Relaxed crystal structures

Co2Si (Pnma), relaxed in PBEsol:
{"group": "Pnma", "cell": {"a": 4.807, "b": 3.67, "c": 6.973}, "sites": [["Co", "4c", 0.0383, 0.25, 0.2189], ["Co", "4c", 0.1732, 0.25, 0.5651], ["Si", "4c", 0.1995, 0.25, 0.8949]]}

Mn13Fe2 (P-421m), relaxed in r2SCAN:
{"group": "P-42_1m", "cell": {"a": 9.278, "c": 4.766}, "sites": [["Mn", "2c", 0, 0.5, 0.2224], ["Mn", "4e", 0.1758, 0.6758, 0.5103], ["Mn", "4e", 0.19, 0.69, 0.0053], ["Mn", "8f", 0.0357, 0.1351, 0.7367], ["Mn", "8f", 0.0644, 0.2393, 0.2353], ["Fe", "4e", 0.4023, 0.9023, 0.2811]]}
